Relaxed structures: Fm-3m LaSb(100) on Cmcm TaB(010)

1 cell of LaSb(100) on 2 of TaB(010), with [01-1] along [101]; the film is strained by +0.1% and −3.6% in the plane and +0.6% along its normal. The learned potential PET-MAD placed the film on the substrate, for up to three pairs of terminations. DFT then relaxed up to 6 Å on each side of the interface, with the rest of the substrate held and the rest of the film rigid, and the same atoms of each slab alone.

The interface (12 B, 4 La, 4 Sb and 12 Ta atoms), relaxed in r2SCAN+rVV10:
32
Lattice="3.1503 3.2729 0 -3.1503 3.2729 0 0 0 38.4" pbc="T T F"
Ta -2.365 3.272 7.504
Ta 0.785 3.272 7.504
B -0.789 1.633 8.261
B -0.789 4.906 8.261
B 0.786 1.635 9.239
B 0.786 4.908 9.239
Ta -0.787 3.271 9.998
Ta 2.364 3.271 9.998
Ta 0.788 1.637 11.804
Ta 0.788 4.91 11.804
B -0.788 3.273 12.532
B 2.363 3.273 12.532
B -2.363 3.273 13.577
B 0.788 3.273 13.577
Ta -0.787 1.637 14.316
Ta -0.788 4.91 14.316
Ta -2.363 3.251 16.141
Ta 0.787 3.299 16.142
B -0.789 1.639 16.915
B -0.787 4.912 16.915
B 0.787 1.64 17.838
B 0.787 4.912 17.934
Ta -0.789 3.277 18.687
Ta 2.363 3.277 18.687
Sb 0.786 1.643 20.626
La 0.786 4.913 21.186
La 0.781 1.674 24.402
Sb 0.781 4.947 24.418
Sb 0.778 1.681 27.65
La 0.779 4.952 27.676
La 0.78 1.684 30.819
Sb 0.78 4.958 30.994

The strained slab of Fm-3m LaSb(100) alone (4 La and 4 Sb atoms), relaxed in r2SCAN+rVV10:
8
Lattice="3.1503 3.2729 0 -3.1503 3.2729 0 0 0 23.04" pbc="T T F"
Sb 0.772 1.739 6.567
La 0.772 5.012 6.68
La 0.77 1.734 9.853
Sb 0.77 5.007 9.89
Sb 0.767 1.726 13.138
La 0.768 4.997 13.164
La 0.769 1.729 16.308
Sb 0.769 5.003 16.483

The interface (12 B, 4 La, 4 Sb and 12 Ta atoms), relaxed in r2SCAN+rVV10:
32
Lattice="3.1503 3.2729 0 -3.1503 3.2729 0 0 0 38.4" pbc="T T F"
B -2.36 3.272 7.409
B 0.791 3.272 7.409
Ta -0.784 1.636 7.785
Ta -0.784 4.908 7.785
Ta -2.362 3.272 9.689
Ta 0.788 3.272 9.689
B -0.788 1.635 10.367
B -0.788 4.908 10.367
B 0.787 1.636 11.45
B 0.787 4.909 11.45
Ta -0.788 3.273 12.169
Ta 2.363 3.273 12.169
Ta 0.789 1.64 13.971
Ta 0.786 4.913 13.971
B -0.788 3.263 14.701
B 2.362 3.291 14.699
B -2.364 3.277 15.807
B 0.788 3.277 15.807
Ta -0.788 1.64 16.521
Ta -0.788 4.918 16.451
Ta -2.335 3.27 18.37
Ta 0.759 3.27 18.371
B -0.788 4.929 18.731
B -0.788 1.579 18.966
Sb -0.789 2.676 21.011
La 2.361 2.56 21.276
La -0.791 2.556 24.488
Sb 2.359 2.561 24.518
Sb -0.792 2.565 27.747
La 2.359 2.563 27.774
La -0.79 2.568 30.917
Sb 2.36 2.57 31.092
